Relaxed point defects in CsGaSi2Sb4Se12 (Cc)

Each is one defect in a periodic cell, named by the atoms that it adds and removes. Nearby atoms may have rearranged, and its site needn't be the most stable one. Unless it was free, the lattice is the bulk crystal's, which may come from another functional.

Ga in place of one Se atom (Cs4Ga5Sb16Se47Si8, charge +4, atomic moments summing to 0.6 μB), loosely relaxed in r2SCAN+rVV10:
80
Lattice="-14.7796 0 -0.0047 0 14.8135 0 -7.3746 7.4068 -10.7087" pbc="T T T"
Si -16.549 16.711 -10.67
Cs -14.94 11.229 -10.611
Cs -22.042 18.346 -10.59
Ga -12.714 20.013 -10.428
Se -11.437 9.23 -9.825
Se -18.214 12.88 -9.634
Se -18.571 16.782 -9.603
Se -11.418 13.048 -9.54
Se -14.789 20.486 -9.492
Se -18.222 9.284 -9.376
Se -10.609 20.185 -9.432
Se -18.738 20.489 -9.423
Se -7.573 9.255 -9.325
Se -10.704 16.614 -9.321
Se -14.807 16.966 -9.205
Se -7.306 12.568 -9.097
Sb -14.799 14.518 -8.336
Sb -7.388 14.976 -8.257
Sb -7.401 6.857 -8.23
Sb -14.714 7.926 -8.17
Si -11.111 14.76 -8.05
Si -18.475 7.474 -8.016
Sb -10.816 11.055 -7.963
Sb -18.878 11.258 -7.796
Sb -18.07 18.575 -7.777
Sb -11.34 18.469 -7.608
Se -13.156 11.07 -6.978
Se -5.715 18.437 -6.894
Se -16.424 11.288 -6.785
Se -5.532 7.719 -6.65
Se -12.894 15.086 -6.663
Se -16.692 7.198 -6.619
Se -9.363 14.365 -6.647
Se -8.965 18.466 -6.574
Se -16.583 15.115 -6.498
Se -13.055 7.14 -6.404
Se -9.199 7.442 -6.448
Se -5.754 14.408 -6.324
Cs -7.428 10.983 -5.573
Si -16.478 13.106 -5.436
Ga -5.71 16.583 -5.383
Cs -14.772 3.956 -5.335
Ga -12.886 9.301 -5.349
Si -9.233 5.49 -5.239
Se -10.696 9.441 -4.328
Se -11.262 5.5 -4.185
Se -3.96 9.201 -4.169
Se -3.703 12.862 -4.23
Se -3.587 16.771 -4.069
Se -3.426 5.579 -4.047
Se -14.729 12.924 -3.977
Se -11.527 16.528 -4.021
Se -10.63 13.098 -3.917
Se -7.519 5.347 -3.741
Se -14.633 9.66 -3.73
Se -7.474 16.73 -3.695
Sb -7.935 14.305 -3.2
Sb -14.629 15.36 -3.064
Sb -7.491 7.831 -2.957
Sb -14.772 7.229 -2.911
Si -3.746 7.429 -2.723
Ga -3.905 14.795 -2.593
Si -11.17 14.846 -2.526
Sb -10.83 3.67 -2.378
Sb -3.13 10.928 -2.416
Sb -11.327 10.971 -2.404
Sb -4.153 3.847 -2.258
Se -5.575 11.344 -1.686
Se -13.258 3.786 -1.627
Se -8.9 10.992 -1.461
Se -1.704 3.63 -1.392
Se -5.541 7.182 -1.344
Se -2.009 7.77 -1.29
Se -13.008 14.472 -1.243
Se -1.787 14.631 -1.247
Se -9.361 15.117 -1.17
Se -9.17 7.289 -1.048
Se -13.11 7.731 -1.026
Si -1.983 1.824 -0.026
Ga -12.988 5.556 -0.013

Ga in place of one Se atom (Cs4Ga5Sb16Se47Si8, charge -2, atomic moments summing to 0.5 μB), loosely relaxed in r2SCAN+rVV10:
80
Lattice="-14.7796 0 -0.0047 0 14.8135 0 -7.3746 7.4068 -10.7087" pbc="T T T"
Si -16.524 16.691 -10.683
Cs -14.844 11.145 -10.555
Ga -12.639 20.79 -10.585
Se -18.208 12.798 -9.682
Se -18.545 16.778 -9.637
Se -7.657 9.044 -9.54
Se -10.517 20.209 -9.474
Se -18.637 20.517 -9.524
Se -11.437 9.205 -9.399
Se -18.13 9.252 -9.412
Se -11.361 13.069 -9.435
Se -10.795 16.684 -9.298
Se -14.787 16.899 -9.206
Se -7.336 12.443 -9.12
Se -14.498 20.205 -9.115
Sb -7.431 14.931 -8.43
Sb -7.501 6.773 -8.269
Sb -14.726 14.455 -8.293
Sb -14.732 7.765 -8.195
Si -18.466 7.443 -8.057
Si -11.095 14.836 -7.999
Sb -10.691 11.14 -7.777
Sb -18.774 11.187 -7.776
Sb -18.133 18.615 -7.808
Sb -11.42 18.651 -7.679
Se -5.843 18.466 -7.231
Se -16.304 11.311 -6.869
Se -5.558 7.727 -6.764
Se -13.058 11.129 -6.814
Se -5.613 14.543 -6.674
Se -16.731 7.173 -6.603
Se -9.303 14.503 -6.638
Se -12.88 15.132 -6.595
Se -9.038 18.535 -6.569
Se -16.553 15.044 -6.535
Se -9.156 7.504 -6.389
Se -13.113 7.154 -6.289
Ga -5.572 16.701 -5.609
Si -16.564 13.052 -5.393
Cs -14.863 3.899 -5.286
Ga -12.897 9.3 -5.257
Cs -7.341 11.152 -5.337
Si -9.221 5.526 -5.209
Se -3.486 16.862 -4.455
Se -3.841 12.92 -4.409
Se -10.725 9.333 -4.205
Se -11.23 5.49 -4.104
Se -3.401 5.675 -4.05
Se -4.106 9.284 -4.101
Se -11.133 16.499 -4.09
Se -10.637 12.92 -4.048
Se -7.277 16.939 -3.955
Se -14.86 12.872 -3.896
Se -7.471 5.382 -3.753
Se -14.693 9.601 -3.688
Sb -7.053 14.493 -3.095
Sb -14.585 15.319 -2.965
Sb -14.887 7.162 -2.875
Sb -7.407 7.867 -2.929
Si -3.741 7.409 -2.787
Si -10.825 14.732 -2.672
Sb -3.322 11.183 -2.497
Sb -10.769 3.596 -2.358
Sb -11.333 11.032 -2.391
Sb -4.577 3.056 -2.322
Se -13.251 3.654 -1.678
Se -5.629 11.502 -1.489
Se -2.122 3.447 -1.356
Se -8.893 11.007 -1.437
Se -12.702 14.469 -1.376
Se -2.472 14.584 -1.409
Ga -5.025 15.316 -1.359
Se -5.516 7.256 -1.305
Se -2.042 7.834 -1.27
Se -8.972 14.982 -1.319
Se -9.142 7.273 -1.06
Se -13.121 7.593 -1.024
Si -2.22 1.593 -0.071
Cs -14.752 10.958 -0.13
Ga -13.01 5.406 -0.036

Ga in place of one Cs atom (Cs3Ga5Sb16Se48Si8, charge +2), loosely relaxed in r2SCAN+rVV10:
80
Lattice="-14.7796 0 -0.0047 0 14.8135 0 -7.3746 7.4068 -10.7087" pbc="T T T"
Cs -14.78 10.991 -10.701
Si -9.182 9.279 -10.644
Ga -12.913 20.41 -10.601
Se -18.162 12.869 -9.679
Se -18.711 16.722 -9.706
Se -11.19 9.353 -9.534
Se -11.354 13.082 -9.451
Se -10.769 20.317 -9.527
Se -18.787 20.538 -9.457
Se -10.688 16.671 -9.417
Se -18.098 9.264 -9.319
Se -14.897 16.779 -9.256
Se -7.436 9.492 -9.181
Se -7.322 12.905 -9.213
Se -14.657 20.072 -8.956
Sb -7.414 7.025 -8.287
Sb -14.803 14.36 -8.284
Sb -14.823 7.657 -8.152
Sb -7.298 15.292 -8.185
Si -11.05 14.881 -8.058
Si -18.515 7.45 -7.993
Sb -18.135 18.55 -7.891
Sb -10.679 11.207 -7.768
Sb -18.869 11.254 -7.797
Sb -11.338 18.583 -7.753
Se -13.151 11.088 -6.998
Se -5.672 18.514 -6.857
Se -16.457 11.255 -6.775
Se -8.901 18.707 -6.8
Se -12.881 15.12 -6.69
Se -5.529 7.774 -6.616
Se -9.298 14.619 -6.623
Se -16.777 7.069 -6.544
Se -16.584 14.962 -6.472
Se -9.171 7.656 -6.429
Se -5.638 14.546 -6.382
Se -13.119 7.18 -6.117
Cs -14.788 18.217 -5.599
Si -9.166 5.633 -5.361
Ga -12.821 9.486 -5.299
Cs -7.365 11.301 -5.265
Si -16.641 12.988 -5.294
Ga -5.442 16.687 -5.306
Se -11.164 5.502 -4.236
Se -3.304 16.776 -4.199
Se -10.783 9.528 -4.134
Se -3.835 12.917 -4.117
Se -11.352 16.649 -4.133
Se -3.454 5.544 -3.963
Se -3.934 9.194 -3.974
Se -15.006 9.389 -3.997
Se -10.8 13.071 -4.017
Se -7.462 5.455 -3.849
Se -14.885 12.783 -3.848
Se -7.253 16.997 -3.737
Sb -14.446 6.751 -3.622
Sb -7.4 7.895 -2.955
Sb -14.852 15.235 -2.909
Sb -7.354 14.596 -2.85
Si -11.112 14.898 -2.688
Si -3.765 7.371 -2.643
Sb -4.074 3.543 -2.351
Sb -10.693 3.686 -2.43
Sb -3.333 11.135 -2.269
Sb -11.441 11.242 -2.294
Se -13.182 3.944 -1.774
Ga -15.017 8.879 -1.636
Se -12.904 7.697 -1.536
Se -5.761 11.222 -1.512
Se -1.639 3.619 -1.389
Se -5.555 7.14 -1.254
Se -9.016 11.085 -1.347
Se -12.907 14.633 -1.305
Se -9.36 15.153 -1.251
Se -1.884 7.24 -1.236
Se -9.219 7.285 -1.184
Se -1.763 14.666 -1.014
Se -5.727 15.154 -0.939
Ga -12.933 5.592 -0.038
Si -9.289 9.25 -0.01

Ga in place of one Cs atom (Cs3Ga5Sb16Se48Si8, charge +3, atomic moments summing to 0.6 μB), loosely relaxed in r2SCAN+rVV10:
80
Lattice="-14.7796 0 -0.0047 0 14.8135 0 -7.3746 7.4068 -10.7087" pbc="T T T"
Cs -14.801 11.037 -10.677
Si -9.179 9.277 -10.615
Ga -12.91 20.422 -10.598
Se -18.204 12.846 -9.706
Se -18.72 16.707 -9.707
Se -11.177 9.341 -9.487
Se -10.773 20.364 -9.496
Se -18.83 20.532 -9.457
Se -11.361 13.089 -9.445
Se -10.691 16.685 -9.403
Se -18.092 9.241 -9.307
Se -7.377 12.977 -9.282
Se -14.899 16.782 -9.259
Se -7.424 9.527 -9.166
Se -14.648 20.077 -8.948
Sb -7.402 7.056 -8.273
Sb -14.811 14.364 -8.285
Sb -14.846 7.664 -8.158
Sb -7.333 15.33 -8.177
Si -18.514 7.43 -7.981
Si -11.069 14.889 -8.048
Sb -18.115 18.545 -7.929
Sb -18.883 11.237 -7.802
Sb -10.678 11.229 -7.748
Sb -11.287 18.592 -7.732
Se -13.155 11.124 -7.005
Se -16.47 11.268 -6.799
Se -5.62 18.511 -6.788
Se -8.84 18.73 -6.8
Se -12.896 15.121 -6.68
Se -5.517 7.758 -6.592
Se -9.311 14.612 -6.617
Se -16.776 7.02 -6.538
Se -16.604 14.966 -6.483
Se -9.153 7.672 -6.401
Se -5.645 14.507 -6.423
Se -13.052 7.216 -6.166
Cs -14.796 18.174 -5.627
Si -9.134 5.644 -5.348
Ga -12.828 9.534 -5.304
Si -16.655 12.993 -5.305
Ga -5.42 16.622 -5.302
Cs -7.374 11.263 -5.223
Se -11.148 5.495 -4.246
Se -3.297 16.77 -4.17
Se -15.047 9.344 -4.086
Se -10.799 9.54 -4.127
Se -3.853 12.917 -4.139
Se -11.334 16.651 -4.138
Se -3.478 5.551 -3.961
Se -3.929 9.19 -3.962
Se -10.779 13.074 -4.011
Se -14.899 12.774 -3.857
Se -7.446 5.439 -3.83
Sb -14.316 6.714 -3.752
Se -7.254 16.944 -3.766
Sb -7.391 7.881 -2.931
Sb -14.846 15.215 -2.905
Sb -7.35 14.561 -2.803
Si -11.099 14.901 -2.688
Si -3.761 7.374 -2.619
Sb -10.726 3.687 -2.418
Sb -4.092 3.568 -2.347
Sb -3.334 11.148 -2.282
Sb -11.439 11.253 -2.282
Se -13.228 3.959 -1.816
Ga -15.042 8.778 -1.759
Se -12.882 7.712 -1.604
Se -5.759 11.235 -1.504
Se -1.662 3.623 -1.356
Se -9.014 11.073 -1.342
Se -12.894 14.636 -1.307
Se -5.554 7.135 -1.231
Se -9.215 7.266 -1.167
Se -1.926 7.266 -1.158
Se -9.357 15.176 -1.24
Se -1.743 14.662 -0.978
Se -5.724 15.186 -0.911
Ga -12.956 5.617 -0.088
Si -9.29 9.239 -0.009

Ga in place of one Cs atom (Cs3Ga5Sb16Se48Si8, charge +1, atomic moments summing to 0.6 μB), loosely relaxed in r2SCAN+rVV10:
80
Lattice="-14.7796 0 -0.0047 0 14.8135 0 -7.3746 7.4068 -10.7087" pbc="T T T"
Cs -14.77 10.988 -10.693
Si -9.189 9.267 -10.642
Ga -12.928 20.387 -10.637
Se -18.157 12.875 -9.662
Se -18.68 16.747 -9.7
Se -10.76 20.28 -9.6
Se -11.201 9.336 -9.541
Se -18.808 20.537 -9.462
Se -18.159 9.276 -9.351
Se -11.325 13.067 -9.446
Se -10.676 16.641 -9.416
Se -14.881 16.786 -9.258
Se -7.446 9.47 -9.176
Se -7.32 12.85 -9.171
Se -14.674 20.062 -9.018
Sb -7.404 7.002 -8.284
Sb -14.792 14.362 -8.292
Sb -14.781 7.673 -8.207
Sb -7.297 15.247 -8.201
Si -18.512 7.46 -8.008
Si -11.042 14.859 -8.048
Sb -18.112 18.571 -7.882
Sb -10.707 11.175 -7.751
Sb -18.867 11.254 -7.794
Sb -11.33 18.593 -7.789
Se -13.164 11.073 -6.98
Se -5.669 18.487 -6.89
Se -16.452 11.232 -6.768
Se -8.903 18.716 -6.808
Se -12.878 15.132 -6.692
Se -16.757 7.111 -6.594
Se -5.527 7.767 -6.623
Se -9.293 14.609 -6.611
Se -16.569 14.963 -6.474
Se -9.17 7.645 -6.447
Se -5.636 14.537 -6.381
Se -13.14 7.147 -6.262
Cs -14.736 18.368 -5.551
Si -9.195 5.634 -5.356
Ga -12.883 9.358 -5.34
Cs -7.383 11.277 -5.285
Si -16.637 12.978 -5.307
Ga -5.433 16.683 -5.319
Se -11.203 5.514 -4.264
Se -10.823 9.48 -4.174
Se -3.293 16.77 -4.216
Se -3.836 12.903 -4.14
Se -11.34 16.639 -4.134
Se -3.441 5.53 -3.998
Se -3.943 9.164 -4.002
Se -10.8 13.052 -4.021
Se -7.47 5.456 -3.861
Se -14.933 9.395 -3.894
Se -14.891 12.79 -3.844
Se -7.234 17.007 -3.74
Sb -14.73 6.853 -3.217
Sb -7.377 7.889 -2.944
Sb -7.349 14.597 -2.867
Sb -14.841 15.245 -2.917
Si -3.736 7.348 -2.664
Si -11.1 14.884 -2.692
Sb -10.694 3.71 -2.451
Sb -4.055 3.543 -2.369
Sb -3.335 11.102 -2.304
Sb -11.464 11.181 -2.341
Se -13.158 3.884 -1.701
Se -5.771 11.2 -1.557
Se -1.63 3.605 -1.382
Se -13.012 7.681 -1.393
Se -9.026 11.065 -1.395
Se -5.519 7.105 -1.264
Se -1.833 7.372 -1.294
Ga -14.955 9.387 -1.334
Se -12.901 14.607 -1.321
Se -9.349 15.158 -1.258
Se -9.189 7.277 -1.175
Se -1.751 14.659 -1.023
Se -5.699 15.141 -0.975
Ga -12.937 5.59 -0.012
Si -9.269 9.255 -0.022

Ga in place of one Si atom (Cs4Ga5Sb16Se48Si7, charge -1), relaxed in r2SCAN+rVV10:
80
Lattice="-14.7796 0 -0.0047 0 14.8135 0 -7.3746 7.4068 -10.7087" pbc="T T T"
Ga -20.311 12.941 -10.68
Si -16.602 16.662 -10.697
Cs -7.385 18.429 -10.602
Se -10.77 20.212 -9.659
Se -11.2 9.315 -9.628
Se -18.151 12.839 -9.593
Se -18.584 16.743 -9.559
Se -11.317 13.029 -9.48
Se -18.687 20.48 -9.475
Se -18.138 9.258 -9.385
Se -7.409 9.393 -9.36
Se -10.805 16.603 -9.407
Se -14.826 16.807 -9.249
Se -7.282 12.646 -9.051
Se -14.671 20.071 -9.108
Sb -7.456 6.997 -8.292
Sb -14.735 7.69 -8.289
Sb -14.813 14.367 -8.329
Sb -7.392 15.087 -8.253
Si -11.096 14.803 -8.051
Si -18.464 7.439 -8.045
Sb -10.676 11.123 -7.805
Sb -18.814 11.191 -7.758
Sb -18.068 18.591 -7.771
Sb -11.37 18.578 -7.77
Se -13.106 11.031 -7.014
Se -5.72 18.493 -6.986
Se -8.951 18.614 -6.912
Se -16.384 11.225 -6.759
Se -5.508 7.713 -6.694
Se -12.918 15.061 -6.683
Se -16.703 7.16 -6.627
Se -9.359 14.52 -6.607
Se -9.118 7.722 -6.492
Se -16.579 14.983 -6.504
Se -13.042 7.12 -6.448
Se -5.69 14.534 -6.413
Ga -12.903 9.265 -5.38
Ga -5.546 16.697 -5.382
Cs -14.697 3.817 -5.345
Ga -9.245 5.597 -5.337
Cs -7.383 11.135 -5.339
Si -16.626 12.997 -5.349
Se -10.758 9.374 -4.271
Se -3.384 16.824 -4.306
Se -11.373 5.43 -4.216
Se -3.843 12.904 -4.229
Se -3.952 9.151 -4.101
Se -11.417 16.522 -4.088
Se -3.404 5.587 -4.041
Se -10.843 12.935 -4.025
Se -14.872 12.845 -3.894
Se -14.671 9.551 -3.762
Se -7.356 16.954 -3.806
Se -7.466 5.392 -3.728
Sb -14.798 15.28 -2.959
Sb -14.707 7.132 -2.899
Sb -7.384 7.821 -2.942
Sb -7.383 14.539 -2.935
Si -3.688 7.388 -2.667
Si -11.129 14.756 -2.676
Sb -4.084 3.628 -2.45
Sb -10.765 3.669 -2.455
Sb -11.475 10.977 -2.41
Sb -3.331 11.066 -2.424
Se -5.766 11.179 -1.654
Se -1.652 3.612 -1.475
Se -13.162 3.725 -1.544
Se -9.046 11.019 -1.418
Se -5.479 7.15 -1.28
Se -1.914 7.666 -1.261
Se -12.947 14.469 -1.312
Se -9.355 15.044 -1.274
Se -1.823 14.667 -1.181
Se -9.176 7.269 -1.115
Se -5.705 15.114 -1.075
Se -13.073 7.709 -1.001
Cs -7.411 3.63 -0.094
Si -1.838 1.846 -0.042
Ga -5.545 12.949 -0.018

Ga in place of one Sb atom (Cs4Ga5Sb15Se48Si8, charge -2), relaxed in r2SCAN+rVV10:
80
Lattice="-14.7796 0 -0.0047 0 14.8135 0 -7.3746 7.4068 -10.7087" pbc="T T T"
Si -16.618 16.622 -10.706
Cs -7.346 18.353 -10.665
Se -10.766 20.2 -9.652
Se -11.224 9.322 -9.614
Se -18.071 12.816 -9.609
Se -18.619 16.774 -9.552
Se -11.328 13.006 -9.515
Se -18.22 9.277 -9.363
Se -10.782 16.602 -9.429
Se -18.76 20.52 -9.438
Se -7.469 9.343 -9.25
Se -14.896 16.883 -9.169
Se -7.187 12.618 -9.092
Se -14.688 20.124 -9.129
Sb -14.82 14.416 -8.38
Sb -7.407 6.918 -8.257
Sb -14.758 7.751 -8.32
Sb -7.35 15.041 -8.255
Si -11.1 14.782 -8.094
Si -18.513 7.471 -8.007
Sb -10.66 11.144 -7.8
Sb -18.139 18.597 -7.765
Sb -11.448 18.551 -7.816
Sb -18.84 11.235 -7.745
Se -13.089 11.073 -7.002
Se -5.792 18.463 -6.975
Se -16.389 11.223 -6.762
Se -9.053 18.553 -6.793
Se -9.354 14.475 -6.656
Se -12.897 15.065 -6.716
Se -16.708 7.207 -6.643
Se -5.536 7.7 -6.607
Se -13.081 7.176 -6.462
Se -9.25 7.486 -6.545
Se -16.557 14.977 -6.489
Se -5.727 14.524 -6.336
Cs -14.76 3.826 -5.383
Ga -12.877 9.311 -5.373
Si -9.214 5.514 -5.327
Si -16.613 12.987 -5.345
Ga -5.584 16.711 -5.329
Cs -7.35 11.042 -5.205
Se -11.306 5.431 -4.335
Se -10.723 9.372 -4.286
Se -3.402 16.812 -4.3
Se -3.816 12.892 -4.201
Se -3.863 9.128 -4.091
Se -11.419 16.525 -4.109
Se -3.291 5.574 -4.044
Se -10.83 12.954 -4.009
Se -7.572 5.423 -3.859
Se -14.858 12.859 -3.885
Se -14.642 9.594 -3.757
Se -7.349 16.969 -3.715
Ga -7.412 7.998 -3.072
Sb -14.825 15.295 -2.959
Sb -14.689 7.167 -2.903
Sb -7.407 14.525 -2.914
Si -11.139 14.771 -2.671
Si -3.718 7.353 -2.629
Sb -10.702 3.682 -2.511
Sb -4.051 3.668 -2.454
Sb -11.44 10.961 -2.406
Sb -3.323 11.025 -2.412
Se -13.107 3.786 -1.613
Se -5.762 11.144 -1.634
Se -1.616 3.563 -1.437
Se -5.518 7.042 -1.391
Se -9.066 11.057 -1.354
Se -1.882 7.641 -1.261
Se -12.963 14.509 -1.311
Se -9.383 15.102 -1.261
Se -1.816 14.641 -1.155
Se -9.104 7.289 -1.076
Se -5.698 15.097 -1.088
Se -13.005 7.721 -1.045
Cs -7.36 3.75 -0.161
Si -1.856 1.808 -0.002
Ga -12.832 5.563 -0.008
Ga -5.54 12.938 -0.038

Ga in place of one Sb atom (Cs4Ga5Sb15Se48Si8, charge -1, atomic moments summing to 0.5 μB), relaxed in r2SCAN+rVV10:
80
Lattice="-14.7796 0 -0.0047 0 14.8135 0 -7.3746 7.4068 -10.7087" pbc="T T T"
Ga -20.227 12.974 -10.703
Cs -7.362 18.382 -10.679
Se -11.206 9.323 -9.611
Se -18.089 12.846 -9.586
Se -18.593 16.763 -9.58
Se -10.769 20.209 -9.648
Se -11.307 13.023 -9.506
Se -18.74 20.512 -9.464
Se -18.203 9.286 -9.353
Se -10.755 16.627 -9.403
Se -7.437 9.351 -9.292
Se -14.848 16.807 -9.272
Se -7.182 12.607 -9.06
Se -14.671 20.075 -9.102
Sb -7.406 6.93 -8.309
Sb -14.757 7.702 -8.298
Sb -14.83 14.38 -8.349
Sb -7.349 15.042 -8.251
Si -11.087 14.799 -8.08
Si -18.507 7.462 -8.022
Sb -10.655 11.149 -7.798
Sb -18.115 18.595 -7.785
Sb -11.448 18.575 -7.798
Sb -18.829 11.242 -7.728
Se -13.087 11.056 -7.007
Se -5.773 18.45 -7.022
Se -16.379 11.235 -6.753
Se -9.044 18.594 -6.78
Se -12.909 15.071 -6.719
Se -16.723 7.173 -6.633
Se -9.264 7.527 -6.598
Se -5.546 7.688 -6.641
Se -9.348 14.477 -6.641
Se -16.567 14.997 -6.493
Se -13.086 7.141 -6.432
Se -5.724 14.522 -6.333
Cs -14.766 3.829 -5.371
Si -9.23 5.579 -5.37
Ga -12.889 9.292 -5.373
Ga -5.574 16.714 -5.351
Si -16.612 13.004 -5.343
Cs -7.347 10.988 -5.156
Se -11.24 5.485 -4.262
Se -10.732 9.382 -4.289
Se -3.397 16.835 -4.302
Se -3.815 12.919 -4.198
Se -3.897 9.16 -4.101
Se -11.413 16.537 -4.121
Se -7.447 5.473 -4.005
Se -3.38 5.585 -4.037
Se -10.844 12.962 -4.03
Se -14.851 12.861 -3.895
Se -14.664 9.578 -3.762
Se -7.337 16.998 -3.728
Sb -14.823 15.293 -2.963
Sb -14.726 7.157 -2.903
Sb -7.407 14.558 -2.918
Ga -7.428 7.63 -2.802
Si -3.731 7.386 -2.661
Si -11.139 14.776 -2.682
Sb -10.68 3.647 -2.491
Sb -4.048 3.649 -2.43
Sb -11.464 10.98 -2.426
Sb -3.311 11.056 -2.411
Se -13.078 3.778 -1.602
Se -5.745 11.146 -1.633
Se -1.609 3.583 -1.448
Se -9.06 11.046 -1.407
Se -5.514 7.127 -1.316
Se -1.927 7.657 -1.268
Se -12.957 14.516 -1.318
Se -9.387 15.1 -1.263
Se -9.25 7.279 -1.166
Se -1.827 14.653 -1.168
Se -5.714 15.109 -1.064
Se -13.064 7.73 -1.029
Cs -7.351 3.688 -0.058
Si -1.845 1.821 -0.017
Si -9.237 9.229 -0.033
Ga -5.548 12.94 -0.03

Si in place of one Se atom (Cs4Ga4Sb16Se47Si9, charge -2), loosely relaxed in r2SCAN+rVV10:
80
Lattice="-14.7796 0 -0.0047 0 14.8135 0 -7.3746 7.4068 -10.7087" pbc="T T T"
Si -9.202 9.305 -10.684
Ga -20.341 12.926 -10.703
Ga -12.883 20.372 -10.703
Si -16.607 16.655 -10.64
Se -11.302 9.386 -9.73
Se -10.68 20.204 -9.728
Se -18.177 12.772 -9.621
Se -11.293 13.06 -9.478
Se -18.563 16.696 -9.484
Se -18.74 20.418 -9.496
Se -10.656 16.627 -9.355
Se -18.282 9.193 -9.341
Se -7.595 9.469 -9.195
Se -14.78 16.8 -9.249
Se -7.302 12.677 -9.078
Se -14.652 20.085 -9.111
Sb -14.806 7.691 -8.266
Sb -14.762 14.361 -8.326
Sb -7.377 15.135 -8.255
Sb -7.634 6.476 -8.146
Si -18.61 7.347 -8.024
Si -11.039 14.826 -8.039
Sb -10.678 11.08 -7.865
Sb -18.868 11.174 -7.751
Sb -18.005 18.582 -7.769
Sb -10.991 18.669 -7.673
Se -5.803 18.403 -7.063
Se -13.108 11.062 -7.006
Si -8.489 18.903 -6.887
Se -16.417 11.213 -6.785
Se -12.877 15.07 -6.683
Se -16.791 7.091 -6.644
Se -5.639 7.435 -6.647
Se -9.318 14.507 -6.59
Se -16.569 14.97 -6.53
Se -13.093 7.133 -6.432
Se -9.207 7.661 -6.448
Se -5.704 14.51 -6.407
Cs -7.428 11.102 -5.479
Cs -14.545 18.581 -5.529
Ga -12.909 9.293 -5.395
Si -16.635 12.988 -5.366
Ga -5.588 16.684 -5.402
Si -9.139 5.637 -5.309
Se -10.765 9.398 -4.257
Se -3.857 12.902 -4.25
Se -3.418 16.829 -4.342
Se -11.161 5.521 -4.168
Se -4.034 9.136 -4.123
Se -11.394 16.553 -4.111
Se -3.433 5.58 -4.045
Se -10.861 12.952 -4.008
Se -14.892 12.87 -3.899
Se -7.423 5.573 -3.769
Se -14.679 9.571 -3.776
Se -7.395 16.965 -3.822
Sb -14.854 15.326 -2.969
Sb -14.711 7.139 -2.938
Sb -7.421 14.554 -2.94
Sb -7.363 7.971 -2.834
Si -3.7 7.384 -2.687
Si -11.159 14.785 -2.673
Sb -3.355 11.053 -2.453
Sb -4.072 3.608 -2.449
Sb -10.736 3.652 -2.427
Sb -11.488 10.992 -2.392
Se -5.775 11.206 -1.652
Se -13.165 3.757 -1.636
Se -1.658 3.608 -1.502
Se -9.075 11.021 -1.362
Se -1.916 7.689 -1.301
Se -12.983 14.54 -1.322
Se -9.388 15.068 -1.265
Se -5.455 7.173 -1.24
Se -1.832 14.723 -1.175
Se -9.16 7.271 -1.078
Se -5.728 15.119 -1.091
Se -13.061 7.7 -1.043
Cs -7.383 3.608 -0.057
Cs -14.776 10.965 -0.04

Si in place of one Se atom (Cs4Ga4Sb16Se47Si9, charge -1, atomic moments summing to 0.4 μB), loosely relaxed in r2SCAN+rVV10:
80
Lattice="-14.7796 0 -0.0047 0 14.8135 0 -7.3746 7.4068 -10.7087" pbc="T T T"
Ga -12.881 20.37 -10.693
Si -16.624 16.67 -10.626
Se -11.281 9.363 -9.687
Se -10.69 20.207 -9.681
Se -18.177 12.778 -9.627
Se -11.292 13.048 -9.476
Se -18.617 16.705 -9.52
Se -18.785 20.426 -9.478
Se -10.642 16.604 -9.373
Se -18.248 9.203 -9.345
Se -7.56 9.429 -9.235
Se -14.835 16.831 -9.195
Se -7.291 12.62 -9.094
Se -14.651 20.085 -9.101
Sb -7.514 6.707 -8.289
Sb -14.773 7.689 -8.254
Sb -14.777 14.375 -8.316
Sb -7.369 15.072 -8.279
Si -18.558 7.369 -8.02
Si -11.044 14.811 -8.04
Sb -10.686 11.098 -7.834
Sb -18.856 11.181 -7.75
Sb -18.125 18.566 -7.764
Sb -11.063 18.595 -7.698
Se -5.939 18.371 -7.057
Si -8.523 19.112 -7.077
Se -13.106 11.053 -6.99
Se -16.409 11.214 -6.782
Se -5.597 7.508 -6.652
Se -12.876 15.081 -6.685
Se -16.76 7.087 -6.635
Se -9.312 14.516 -6.597
Se -9.182 7.618 -6.475
Se -16.574 14.973 -6.516
Se -13.067 7.121 -6.419
Se -5.71 14.488 -6.399
Cs -14.614 18.596 -5.49
Ga -12.889 9.278 -5.381
Cs -7.404 11.134 -5.43
Si -16.635 12.986 -5.363
Ga -5.628 16.656 -5.382
Si -9.076 5.635 -5.271
Se -3.449 16.842 -4.357
Se -10.73 9.392 -4.275
Se -11.114 5.491 -4.19
Se -3.851 12.904 -4.24
Se -4.029 9.141 -4.122
Se -11.39 16.533 -4.103
Se -3.447 5.581 -4.042
Se -10.846 12.945 -4.013
Se -14.886 12.86 -3.9
Se -14.665 9.57 -3.773
Se -7.416 16.96 -3.796
Se -7.377 5.571 -3.743
Sb -14.717 7.135 -2.951
Sb -14.844 15.31 -2.98
Sb -7.438 14.543 -2.906
Sb -7.371 7.982 -2.807
Si -3.706 7.391 -2.684
Si -11.154 14.764 -2.667
Sb -3.347 11.051 -2.452
Sb -10.717 3.624 -2.421
Sb -4.094 3.611 -2.45
Sb -11.468 10.979 -2.404
Se -13.155 3.753 -1.666
Se -5.762 11.2 -1.631
Se -1.671 3.607 -1.497
Se -9.065 11.023 -1.354
Se -1.915 7.682 -1.308
Se -12.987 14.514 -1.326
Se -5.456 7.186 -1.227
Se -1.846 14.708 -1.192
Se -9.402 15.044 -1.233
Se -9.162 7.277 -1.051
Se -13.064 7.681 -1.056
Se -5.72 15.119 -1.08
Cs -14.772 10.977 -0.092
Si -1.852 1.877 -0.005
Cs -7.381 3.604 -0.01
Ga -12.958 5.504 -0.014
